Relaxed structures: Pnma SnSe(100) on Pbcm TlF(100)

6 cells of SnSe(100) on 4 of TlF(100), with [012] along [001]; the film is strained by +0.0% and −4.9% in the plane and +1.3% along its normal. The learned potential PET-MAD placed the film on the substrate, for up to three pairs of terminations. DFT then relaxed up to 6 Å on each side of the interface, with the rest of the substrate held and the rest of the film rigid, and the same atoms of each slab alone.

The interface (48 F, 48 Se, 48 Sn and 48 Tl atoms), relaxed in r2SCAN+rVV10:
192
Lattice="-10.0876 0 0 -5.0438 -10.7111 0 0 0 53.76" pbc="T T F"
Tl -11.348 -10.644 7.306
Tl -6.304 -10.644 7.306
Tl -13.868 -8.084 7.313
Tl -8.825 -8.084 7.313
Tl -11.348 -5.289 7.306
Tl -6.304 -5.289 7.306
Tl -8.825 -2.729 7.313
Tl -3.781 -2.729 7.313
F -11.345 -7.696 8.07
F -6.302 -7.696 8.07
F -8.821 -5.673 8.07
F -3.778 -5.673 8.07
F -6.302 -2.34 8.07
F -1.258 -2.34 8.07
F -8.821 -0.317 8.07
F -3.778 -0.317 8.07
F -11.35 -10.375 9.731
F -6.306 -10.375 9.731
F -13.873 -8.362 9.735
F -8.829 -8.362 9.735
F -11.35 -5.019 9.731
F -6.306 -5.019 9.731
F -8.829 -3.007 9.735
F -3.786 -3.007 9.735
Tl -11.351 -7.968 10.488
Tl -6.308 -7.968 10.488
Tl -8.828 -5.419 10.489
Tl -3.785 -5.419 10.489
Tl -6.308 -2.612 10.488
Tl -1.264 -2.612 10.488
Tl -8.828 -0.063 10.489
Tl -3.785 -0.063 10.489
Tl -11.348 -10.641 13.406
Tl -6.305 -10.641 13.406
Tl -13.87 -8.103 13.406
Tl -8.827 -8.103 13.406
Tl -11.349 -5.286 13.406
Tl -6.305 -5.286 13.406
Tl -8.827 -2.748 13.406
Tl -3.783 -2.748 13.406
F -11.348 -7.696 14.156
F -6.305 -7.696 14.156
F -8.827 -5.693 14.156
F -3.783 -5.693 14.156
F -6.305 -2.341 14.156
F -1.261 -2.341 14.156
F -8.827 -0.337 14.156
F -3.783 -0.337 14.156
F -11.348 -10.374 15.827
F -6.305 -10.374 15.827
F -13.87 -8.37 15.827
F -8.827 -8.37 15.827
F -11.348 -5.018 15.827
F -6.305 -5.018 15.827
F -8.827 -3.015 15.827
F -3.783 -3.015 15.827
Tl -11.348 -7.963 16.578
Tl -6.305 -7.963 16.578
Tl -8.827 -5.425 16.578
Tl -3.783 -5.425 16.578
Tl -6.305 -2.608 16.578
Tl -1.261 -2.608 16.578
Tl -8.827 -0.07 16.578
Tl -3.783 -0.07 16.578
Tl -11.331 -10.67 19.484
Tl -6.317 -10.662 19.5
Tl -13.856 -8.13 19.46
Tl -8.841 -8.115 19.477
Tl -11.318 -5.291 19.494
Tl -6.317 -5.282 19.467
Tl -3.77 -2.767 19.505
Tl -8.818 -2.741 19.491
F -6.303 -7.703 20.198
F -3.776 -5.707 20.172
F -8.825 -0.347 20.229
F -11.351 -7.699 20.252
F -8.811 -5.732 20.279
F -1.248 -2.351 20.255
F -6.29 -2.345 20.251
F -3.779 -0.363 20.279
F -11.332 -10.393 21.898
F -6.316 -10.373 21.93
F -13.879 -8.365 21.888
F -8.835 -8.405 21.902
F -11.337 -5.062 21.924
F -6.297 -5.031 21.892
F -3.754 -3.06 21.93
F -8.806 -2.997 21.91
Tl -11.323 -7.991 22.649
Tl -6.355 -7.947 22.587
Tl -3.769 -5.517 22.586
Tl -8.837 -0.057 22.64
Tl -8.788 -5.379 22.678
Tl -6.266 -2.626 22.677
Tl -1.251 -2.647 22.678
Tl -3.802 -0.085 22.682
Sn -11.754 -10.141 25.871
Sn -10.075 -6.591 25.918
Sn -8.38 -3.012 25.872
Sn -2.486 -1.2 25.917
Sn -5.79 -8.377 25.953
Sn -4.137 -4.761 25.98
Se -8.384 -9.319 26.208
Se -12.656 -7.541 26.236
Se -6.693 -5.782 26.171
Se -10.933 -3.993 26.212
Se -5.05 -2.166 26.233
Se -9.248 -0.437 26.276
Se -11.354 -10.212 28.573
Se -9.663 -6.659 28.627
Se -7.975 -3.105 28.576
Se -2.096 -1.308 28.635
Se -5.463 -8.457 28.683
Se -3.788 -4.862 28.693
Sn -8.794 -9.238 28.928
Sn -7.101 -5.678 28.903
Sn -11.312 -3.88 28.949
Sn -5.445 -2.08 28.944
Sn -13.001 -7.453 28.969
Sn -9.633 -0.325 28.992
Sn -12.913 -9.641 31.699
Sn -7.029 -7.856 31.699
Sn -11.232 -6.071 31.699
Sn -5.347 -4.286 31.699
Sn -9.55 -2.5 31.699
Sn -3.666 -0.715 31.699
Se -6.185 -10.423 32.059
Se -10.388 -8.638 32.059
Se -4.503 -6.852 32.059
Se -8.707 -5.067 32.059
Se -2.822 -3.282 32.059
Se -7.025 -1.497 32.059
Se -13.326 -9.53 34.449
Se -7.442 -7.745 34.449
Se -11.645 -5.959 34.449
Se -5.76 -4.174 34.449
Se -9.963 -2.389 34.449
Se -4.079 -0.604 34.449
Sn -5.769 -10.536 34.807
Sn -9.972 -8.751 34.807
Sn -4.087 -6.966 34.807
Sn -8.29 -5.181 34.807
Sn -2.406 -3.396 34.807
Sn -6.609 -1.611 34.807
Sn -11.809 -10.142 37.517
Sn -5.924 -8.357 37.517
Sn -10.128 -6.572 37.517
Sn -4.243 -4.787 37.517
Sn -8.446 -3.001 37.517
Sn -2.562 -1.216 37.517
Se -8.448 -9.356 37.878
Se -12.651 -7.571 37.878
Se -6.766 -5.785 37.878
Se -10.969 -4 37.878
Se -5.085 -2.215 37.878
Se -9.288 -0.43 37.878
Se -11.385 -10.245 40.265
Se -5.501 -8.459 40.265
Se -9.704 -6.674 40.265
Se -3.819 -4.889 40.265
Se -8.023 -3.104 40.265
Se -2.138 -1.319 40.265
Sn -8.863 -9.242 40.629
Sn -13.066 -7.457 40.629
Sn -7.182 -5.672 40.629
Sn -11.385 -3.887 40.629
Sn -5.501 -2.102 40.629
Sn -9.704 -0.316 40.629
Sn -12.993 -9.651 43.374
Sn -7.109 -7.866 43.374
Sn -11.312 -6.081 43.374
Sn -5.428 -4.296 43.374
Sn -9.631 -2.51 43.374
Sn -3.747 -0.725 43.374
Se -6.246 -10.431 43.707
Se -10.449 -8.646 43.707
Se -4.565 -6.861 43.707
Se -8.768 -5.076 43.707
Se -2.884 -3.291 43.707
Se -7.087 -1.506 43.707
Se -13.397 -9.537 46.09
Se -7.513 -7.752 46.09
Se -11.716 -5.967 46.09
Se -5.831 -4.182 46.09
Se -10.034 -2.397 46.09
Se -4.15 -0.612 46.09
Sn -5.859 -10.533 46.429
Sn -10.062 -8.748 46.429
Sn -4.178 -6.963 46.429
Sn -8.381 -5.178 46.429
Sn -2.497 -3.392 46.429
Sn -6.7 -1.607 46.429

The strained slab of Pnma SnSe(100) alone (48 Se and 48 Sn atoms), relaxed in r2SCAN+rVV10:
96
Lattice="-10.0876 0 0 -5.0438 -10.7111 0 0 0 33.6" pbc="T T F"
Sn -11.732 -10.144 6.546
Sn -5.848 -8.357 6.546
Sn -10.051 -6.572 6.546
Sn -4.166 -4.787 6.546
Sn -8.369 -3.002 6.546
Sn -2.485 -1.216 6.545
Se -8.395 -9.341 6.886
Se -12.597 -7.558 6.886
Se -6.713 -5.771 6.887
Se -10.916 -3.985 6.886
Se -5.032 -2.201 6.886
Se -9.236 -0.416 6.886
Se -11.342 -10.233 9.246
Se -5.458 -8.447 9.246
Se -9.661 -6.662 9.246
Se -3.776 -4.878 9.246
Se -7.98 -3.092 9.246
Se -2.095 -1.307 9.245
Sn -8.794 -9.24 9.599
Sn -12.997 -7.455 9.599
Sn -7.113 -5.67 9.599
Sn -11.316 -3.885 9.599
Sn -5.431 -2.1 9.599
Sn -9.635 -0.314 9.599
Sn -12.922 -9.63 12.337
Sn -7.038 -7.845 12.337
Sn -11.241 -6.059 12.337
Sn -5.357 -4.274 12.337
Sn -9.56 -2.489 12.337
Sn -3.676 -0.704 12.337
Se -6.194 -10.411 12.697
Se -10.397 -8.626 12.697
Se -4.513 -6.841 12.697
Se -8.716 -5.056 12.697
Se -2.832 -3.271 12.697
Se -7.035 -1.485 12.697
Se -13.335 -9.518 15.086
Se -7.451 -7.733 15.086
Se -11.654 -5.948 15.086
Se -5.77 -4.163 15.086
Se -9.973 -2.378 15.086
Se -4.088 -0.593 15.086
Sn -5.778 -10.525 15.445
Sn -9.981 -8.74 15.445
Sn -4.097 -6.955 15.445
Sn -8.3 -5.17 15.445
Sn -2.416 -3.384 15.445
Sn -6.619 -1.599 15.445
Sn -11.818 -10.131 18.155
Sn -5.934 -8.345 18.155
Sn -10.137 -6.56 18.155
Sn -4.253 -4.775 18.155
Sn -8.456 -2.99 18.155
Sn -2.571 -1.205 18.155
Se -8.457 -9.345 18.516
Se -12.66 -7.559 18.516
Se -6.776 -5.774 18.516
Se -10.979 -3.989 18.516
Se -5.094 -2.204 18.516
Se -9.298 -0.419 18.516
Se -11.394 -10.233 20.903
Se -5.51 -8.448 20.903
Se -9.713 -6.663 20.903
Se -3.829 -4.878 20.903
Se -8.032 -3.093 20.903
Se -2.147 -1.307 20.903
Sn -8.873 -9.231 21.266
Sn -13.076 -7.446 21.266
Sn -7.191 -5.66 21.266
Sn -11.395 -3.875 21.266
Sn -5.51 -2.09 21.266
Sn -9.713 -0.305 21.266
Sn -13.003 -9.64 24.012
Sn -7.118 -7.854 24.012
Sn -11.322 -6.069 24.012
Sn -5.437 -4.284 24.012
Sn -9.64 -2.499 24.012
Sn -3.756 -0.714 24.012
Se -6.256 -10.42 24.345
Se -10.459 -8.635 24.345
Se -4.574 -6.85 24.345
Se -8.777 -5.064 24.345
Se -2.893 -3.279 24.345
Se -7.096 -1.494 24.345
Se -13.406 -9.526 26.728
Se -7.522 -7.741 26.728
Se -11.725 -5.956 26.728
Se -5.841 -4.17 26.728
Se -10.044 -2.385 26.728
Se -4.16 -0.6 26.728
Sn -5.869 -10.522 27.067
Sn -10.072 -8.737 27.067
Sn -4.187 -6.951 27.067
Sn -8.39 -5.166 27.067
Sn -2.506 -3.381 27.067
Sn -6.709 -1.596 27.067
